Relaxed structures: amorphous Ga50Sn27W14Hf9 oxide

A learned potential made each cell by melting and quenching, and DFT then relaxed it at 0 K.

A cell of the glass, with its volume free (Ga18Hf3O66Sn9W5), relaxed in r2SCAN+rVV10:
101
Lattice="10.7129 0 0 0 10.7129 0 0 0 10.7129" pbc="T T T"
Ga 10.1 1.488 0.016
O 4.27 3.107 0.138
O 2.916 7.587 0.076
Ga 5.18 4.787 0.396
O 3.161 0.499 0.497
Sn 0.249 4.326 0.627
W 4.535 8.157 0.648
O 0.319 10.613 0.637
Sn 7.871 3.355 0.658
O 0.898 2.387 0.805
O 5.344 6.604 0.939
O 8.523 1.438 1.109
Ga 7.475 10.549 1.109
Ga 4.449 1.675 1.252
O 8.379 6.9 1.421
O 0.133 8.303 1.626
O 6.337 8.836 1.693
O 5.833 0.596 1.775
O 6.314 3.96 1.754
Sn 1.649 0.8 1.9
O 9.453 3.904 2.065
O 3.87 8.974 2.133
O 1.007 4.562 2.534
O 3.954 4.984 2.514
O 8.412 9.971 2.67
O 3.297 1.786 2.786
Sn 7.733 7.966 2.948
Ga 5.305 9.823 2.971
O 0.177 1.564 3.264
W 0.426 8.38 3.319
O 1.668 10.004 3.3
O 7.185 6.081 3.525
Hf 5.667 4.711 3.615
O 1.646 7.071 3.586
W 10.462 3.441 3.661
Hf 2.507 5.18 3.81
O 9.571 7.544 3.823
Ga 9.222 0.418 3.872
O 5.928 2.591 3.895
O 8.922 2.35 4.224
O 6.361 8.752 4.334
O 4.762 10.657 4.508
O 10.366 9.824 4.589
Sn 4.184 1.859 4.668
O 1.311 3.562 4.7
O 9.743 4.732 4.699
O 3.977 3.916 4.908
O 4.806 6.255 4.855
Ga 8.247 5.687 5.031
Ga 1.285 10.619 5.246
O 7.866 0.417 5.351
Sn 7.274 2.454 5.427
O 6.943 4.407 5.45
O 2.58 1.289 5.721
Ga 6.188 10.286 5.731
O 2.435 5.987 5.788
Ga 5.894 7.456 5.84
O 2.025 9.004 5.887
O 7.766 7.157 5.962
O 5.621 1.495 6.324
O 0.182 1.026 6.381
O 10.69 7.355 6.418
Ga 4.16 5.097 6.455
W 1.788 7.407 6.751
Sn 1.535 2.587 6.94
O 5.853 8.984 6.989
Hf 9.129 0.534 7.343
O 7.969 2.295 7.334
O 5.466 6.177 7.273
Ga 9.05 7.586 7.291
O 8.822 9.368 7.291
O 0.014 3.621 7.502
O 3.093 3.913 7.456
O 8.837 5.587 7.645
O 3.165 7.496 7.925
O 5.887 3.632 7.956
O 7.115 0.216 8.225
Sn 6.934 5.4 8.332
O 1.162 6.292 8.271
W 6.182 1.858 8.387
Ga 10.438 5.091 8.498
O 4.611 1.067 8.755
Ga 6.746 9.154 8.772
O 1.948 9.824 8.767
O 2.107 2.057 8.859
O 7.547 7.392 8.884
O 10.039 0.598 9.095
O 10.284 8.234 9.223
Ga 2.941 0.467 9.351
Ga 3.134 3.597 9.389
Ga 2.652 6.346 9.437
O 4.196 5.268 9.543
Ga 0.379 9.798 9.648
O 5.199 9.049 9.925
O 6.755 2.164 10.052
O 9.529 3.264 10.187
O 1.812 4.712 10.194
O 6.975 4.863 10.227
O 10.011 5.767 10.256
O 7.966 9.501 10.36
Sn 8.939 7.607 10.476

A cell of the glass, with its volume free (Ga18Hf3O68Sn10W5), relaxed in r2SCAN+rVV10:
104
Lattice="11.0046 0 0 0 11.0046 0 0 0 11.0046" pbc="T T T"
O 6.682 3.252 0.06
O 9.727 10.52 0.066
Ga 0.277 3.067 0.166
W 9.578 6.169 0.527
Ga 5.629 10.486 0.483
Ga 0.413 10.891 0.472
O 1.94 3.695 0.686
O 0.317 6.104 1.177
O 8.971 7.549 1.337
Ga 3.985 7.63 1.332
O 5.831 7.259 1.355
O 2.886 1.063 1.483
O 4.442 9.487 1.529
Ga 1.848 5.302 1.568
O 5.74 0.646 1.847
Hf 5.738 2.636 1.76
O 0.012 2.538 1.97
O 3.443 5.997 2.027
Ga 2.638 10.232 2.028
O 9.151 4.796 2.124
O 2.309 8.335 2.228
O 0.761 10.583 2.274
Sn 2.067 2.543 2.548
O 3.913 3.359 2.521
O 7.662 2.179 2.591
O 6.212 4.645 2.597
Hf 9.402 2.992 3.155
Ga 4.498 5.001 3.198
O 1.565 4.444 3.342
Ga 7.751 5.386 3.272
Ga 5.15 9.859 3.282
O 9.555 0.867 3.532
Ga 1.38 7.945 3.734
O 6.95 10.035 3.687
O 3.541 10.58 3.708
Ga 7.723 0.683 3.779
O 5.259 8.071 3.926
O 5.506 2.213 3.993
O 8.186 6.96 4.149
O 1.664 1.399 4.16
Sn 0.194 10.94 4.237
O 0.355 6.462 4.27
O 10.933 8.938 4.383
O 8.35 4.149 4.592
Ga 7.064 8.401 4.667
O 10.784 3.115 4.763
O 4.357 5.42 4.922
W 0.632 4.678 5.034
O 2.623 8.078 5.14
Ga 3.122 0.562 5.232
O 7.34 1.298 5.537
Sn 9.797 7.369 5.549
Sn 4.384 7.205 5.649
W 5.733 2.163 5.743
O 3.665 2.319 5.82
O 10.198 0.465 5.942
O 8.507 8.914 5.886
O 1.683 10.55 5.934
O 4.908 0.209 6
O 6.27 3.85 6.146
O 10.185 5.284 6.06
O 1.882 4.434 6.216
O 6.042 8.124 6.29
Hf 8.135 4.568 6.672
Sn 1.965 8.79 6.935
O 8.294 6.543 7.033
O 0.244 7.597 6.957
W 10.404 1.586 7.291
Ga 2.789 2.872 7.349
O 9.222 2.934 7.266
O 3.366 7.017 7.395
O 0.995 2.331 7.471
Sn 7.511 8.404 7.674
O 5.693 1.96 7.856
O 3.606 9.568 7.948
Sn 4.976 0.049 8.035
O 3.785 4.1 8.232
O 6.884 10.365 8.24
O 3.184 1.298 8.452
O 7.29 4.127 8.575
O 10.084 0.553 8.665
Ga 0.489 7.024 8.809
O 9.017 9.2 8.784
Ga 3.386 5.89 8.928
O 1.365 8.694 8.881
O 6.315 7.704 9.051
Sn 5.419 3.447 9.3
O 1.614 5.701 9.305
Ga 3.015 9.089 9.709
O 8.062 1.435 9.802
W 8.442 10.652 9.779
O 10.045 6.841 9.895
O 4.913 5.319 9.988
Ga 8.211 3.417 10.066
O 4.497 10.717 10.064
Sn 2.957 1.196 10.444
O 0.896 1.454 10.512
O 9.904 3.961 10.483
O 3.648 7.576 10.476
Sn 6.277 6.613 10.614
O 4.452 2.453 10.798
O 7.921 5.53 10.844
O 7.223 9.902 10.902
O 2.117 10.213 10.969

A cell of the glass, with its volume free (Ga16Hf3O63Sn9W5), relaxed in r2SCAN+rVV10:
96
Lattice="10.562 0 0 0 10.562 0 0 0 10.562" pbc="T T T"
O 8.783 0.933 0.274
Ga 10.155 6.76 0.372
O 10.115 8.676 0.36
Ga 5.381 9.228 0.43
O 1.364 10.51 0.407
W 8.657 9.759 0.516
O 6.625 5.617 0.646
Sn 2.305 1.629 0.853
Ga 9.665 2.528 0.965
O 8.463 3.915 1.046
Sn 2.348 5.3 0.992
Sn 2.111 8.776 1.006
O 3.928 6.701 1.245
O 3.87 9.563 1.28
O 7.009 9.389 1.426
Ga 5.786 2.645 1.488
O 1.758 3.477 1.646
O 1.188 6.942 1.625
O 4.175 1.854 1.771
O 9.125 6.729 1.949
Hf 7.583 5.372 2.454
O 9.123 9.903 2.54
O 6.978 1.661 2.567
O 10.311 1.962 2.574
O 2.071 1.041 2.849
O 5.971 4 2.874
O 6.105 6.694 2.891
O 1.126 9.093 2.864
Ga 0.295 0.23 3.033
O 2.968 5.214 2.974
Sn 10.501 7.531 3.246
Ga 1.521 2.888 3.412
W 4.397 6.267 3.366
Sn 7.25 10.355 3.362
Ga 3.91 1.135 3.637
O 5.241 10.314 3.56
O 8.472 3.827 3.739
O 3.823 7.873 3.824
O 0.299 5.779 4.101
O 3.072 2.748 4.411
Sn 6.814 2.772 4.411
O 8.26 6.088 4.402
O 6.898 8.802 4.612
O 0.452 3.478 4.767
O 0.297 0.42 4.906
O 7.943 1.013 4.912
W 9.656 4.667 4.982
O 4.667 5.573 5.026
O 9.85 8.235 4.987
O 5.221 1.861 5.147
O 3.335 10.422 5.104
Hf 4.841 9.102 5.223
Ga 7.988 7.605 5.485
Ga 9.535 1.244 5.906
Ga 1.761 0.106 6.019
Ga 3.753 2.603 6.133
O 9.104 3.043 6.112
O 6.63 3.996 6.219
O 3.677 7.907 6.394
O 9.447 5.517 6.601
O 6.525 7.076 6.696
Ga 10.51 8.112 6.759
O 2.348 1.602 6.912
Sn 5.252 5.529 6.959
O 5.876 9.761 7.012
O 1.426 9.19 7.084
O 8.713 8.214 7.185
Ga 7.85 3.286 7.407
O 4.062 3.972 7.415
O 10.337 0.853 7.521
O 0.975 6.839 7.644
O 1.047 3.876 7.743
O 7.517 1.476 7.89
O 4.798 1.691 7.859
W 2.821 8.014 8.072
W 6.031 0.51 8.215
Sn 1.072 2.058 8.433
Sn 10.45 5.254 8.412
O 4.029 6.552 8.413
Hf 7.412 7.417 8.57
O 3.644 9.454 8.588
O 6.421 5.452 8.7
O 8.753 3.912 8.852
Ga 4.281 3.236 9.181
O 9.04 6.523 9.401
O 7.945 9.246 9.499
O 2.893 2.076 9.559
O 2.115 7.745 9.83
O 5.843 7.857 9.857
O 5.796 0.187 9.959
Ga 7.387 4.351 10.07
O 5.982 3.008 10.194
O 0.462 2.333 10.31
O 3.832 4.648 10.321
O 0.632 5.326 10.328
Ga 5.011 6.192 10.292

A cell of the glass, with its volume free (Ga18Hf3O66Sn9W5), relaxed in r2SCAN+rVV10:
101
Lattice="10.8234 0 0 0 10.8234 0 0 0 10.8234" pbc="T T T"
O 3.073 5.618 0.024
O 0.148 6.492 0.032
O 8.308 6.222 0.234
Sn 4.87 6.355 0.19
O 0.832 9.668 0.19
O 3.477 10.788 0.159
W 0.234 2.73 0.345
O 9.15 9.039 0.567
Ga 7.773 1.538 0.777
O 4.327 8.266 0.784
Ga 2.577 9.228 0.811
O 4.043 3.016 1.018
O 7.223 3.424 1.017
Ga 0.032 8.179 0.991
O 9.61 1.886 1.388
Ga 9.714 5.535 1.435
Ga 1.756 5.806 1.355
O 1.407 2.006 1.613
O 1.84 7.681 1.552
O 6.779 8.464 1.688
Sn 3.545 1.323 1.827
O 5.747 5.558 1.788
O 0.44 4.45 1.854
O 7.846 0.282 2.284
O 10.161 7.123 2.363
Ga 8.387 9.228 2.389
O 5.295 0.455 2.493
Sn 5.078 9.211 2.497
O 3.077 10.057 2.588
O 8.6 4.81 2.772
W 6.848 4.536 2.864
Ga 9.7 0.804 3.018
O 10.163 9.768 2.992
O 2.488 5.304 3.079
Hf 1.502 3.336 3.427
O 3.033 2.132 3.549
O 6.491 2.9 3.463
O 4.548 7.587 3.689
O 10.667 2.17 3.801
O 8.265 8.06 3.892
Sn 6.647 0.841 4.063
Ga 2.812 6.794 4.088
Sn 10.328 7.943 4.2
O 1.596 8.264 4.169
O 6.137 9.584 4.248
O 6.547 5.626 4.309
Ga 2.5 9.842 4.343
O 8.598 0.898 4.612
Sn 6.433 7.6 4.823
O 0.103 6.25 5.006
O 1.567 0.213 5.252
Ga 9.708 2.186 5.433
O 1.261 3.357 5.409
O 6.086 1.465 5.77
O 3.732 9.23 5.765
O 8.972 3.735 5.918
O 10.053 9.21 5.917
O 2.794 6.484 5.951
O 3.56 2.439 6.267
O 7.763 7.688 6.373
Ga 0.915 6.516 6.615
O 5.31 7.251 6.597
O 10.748 1.358 6.733
W 1.844 2.115 6.689
O 6.039 4.397 7.013
W 3.578 7.998 7.048
Sn 0.759 10.227 6.951
O 1.676 8.326 7.164
Sn 5.264 2.382 7.287
Ga 7.837 3.804 7.257
O 10.113 7.109 7.435
W 8.878 8.675 7.359
O 7.845 10.099 7.679
O 2.167 0.563 7.759
O 1.59 3.216 8.014
Ga 5.617 5.836 8.08
O 5.22 0.591 8.227
O 7.161 2.355 8.211
O 0.987 5.642 8.313
O 3.786 6.156 8.327
O 10.356 9.734 8.442
O 8.299 4.982 8.629
O 3.853 8.882 8.598
O 4.116 3.188 8.886
Ga 7.065 0.569 8.952
Sn 2.629 4.639 9.022
O 8.687 7.855 9.071
Hf 9.936 6.083 9.165
O 6.033 7.095 9.52
Ga 4.573 10.355 9.546
O 6.312 9.763 9.933
O 0.254 1.433 9.959
O 5.831 4.723 9.999
O 8.558 0.582 10.13
Ga 10.208 10.549 10.116
O 1.491 3.767 10.416
Ga 7.719 4.537 10.414
Ga 5.184 2.982 10.459
O 6.175 1.44 10.571
O 9.693 4.073 10.637
Hf 7.385 8.252 10.554

A cell of the glass, with its volume free (Ga18Hf4O67Sn10W4), relaxed in r2SCAN+rVV10:
103
Lattice="11.1142 0 0 0 11.1142 0 0 0 11.1142" pbc="T T T"
Ga 9.351 3.4 0.047
O 11.032 7.935 0.186
O 7.866 10.484 0.198
O 10.292 1.801 0.407
O 4.768 4.069 0.409
O 5.748 8.873 0.414
O 3.912 10.589 0.363
Ga 1.032 1.555 0.497
O 7.805 2.573 0.563
O 2.927 2.084 0.665
O 10.025 4.885 0.833
Sn 9.648 6.757 0.805
Ga 9.047 0.598 0.966
Ga 0.638 9.389 1.051
Ga 7.469 8.781 1.158
O 4.024 6.475 1.339
Hf 3.812 8.486 1.26
O 5.72 0.699 1.695
Ga 3.88 0.935 1.708
O 10.284 10.348 1.666
O 6.591 5.438 1.953
W 4.938 5.019 2.063
O 2.131 9.101 2.082
O 8.652 7.714 2.242
O 1.075 2.059 2.428
O 8.664 0.895 2.761
O 7.172 9.661 2.897
Ga 6.935 0.379 3.045
O 4.902 3.424 3.016
O 4.554 8.811 3.135
O 0.074 7.27 3.266
Ga 10.145 10.888 3.421
O 3.422 0.772 3.532
O 1.094 10.84 3.638
O 4.395 5.909 3.794
Ga 8.128 8.343 3.906
W 1.396 1.635 4.127
O 6.49 7.38 4.072
O 2.693 7.801 4.421
O 10.623 1.245 4.468
O 6.452 1.47 4.476
W 4.78 7.551 4.496
O 9.453 9.601 4.513
O 2.733 2.93 4.564
Sn 2.606 9.921 4.643
Sn 4.638 2.382 4.746
O 1.631 5.471 4.838
W 0.916 7.125 4.77
O 0.646 3.005 5.366
O 4.341 9.375 5.589
O 1.07 8.928 5.746
O 2.107 0.562 5.755
O 8.215 7.911 5.78
O 4.401 4.011 5.967
O 10.728 6.833 6.018
Sn 10.029 2.228 6.113
O 8.746 0.697 6.214
Ga 6.891 1.019 6.277
Sn 2.18 4.18 6.291
O 4.879 1.178 6.435
O 5.084 7.169 6.356
Sn 8.791 9.786 6.41
O 8.947 3.746 6.48
O 6.824 10.224 6.505
O 6.889 5.189 7.126
Ga 7.868 6.773 7.124
O 3.007 5.755 7.405
Hf 5.366 9.046 7.448
Sn 4.953 5.212 7.473
Ga 0.558 9.018 7.543
Ga 1.841 1.058 7.561
O 0.515 4.591 7.624
O 11.105 1.607 7.697
O 6.959 2.225 7.77
O 2.405 2.859 7.773
Ga 10.793 6.194 7.771
O 9.901 9.238 7.863
Ga 8.062 3.955 8.117
O 9.076 6.049 8.302
O 6.859 7.872 8.3
O 1.429 10.441 8.256
Sn 5.104 1.603 8.383
O 0.98 7.406 8.403
O 3.648 8.86 8.441
Ga 0.109 3.166 8.735
O 4.703 3.591 8.796
O 5.629 10.658 8.883
O 3.238 0.952 9.018
O 4.913 6.382 9.228
Hf 2.832 6.861 9.208
O 9.482 3.414 9.299
O 7.147 4.694 9.789
Ga 6.737 6.587 9.756
Sn 2.726 10.217 9.779
Hf 3.121 3.375 10.123
O 1.161 2.787 10.171
O 2.479 5.198 10.183
O 5.573 1.707 10.353
O 2.667 8.322 10.659
Ga 6.385 3.336 10.831
Sn 5.922 10.872 10.904
O 7.917 7.33 10.975
O 1.241 10.859 11.063
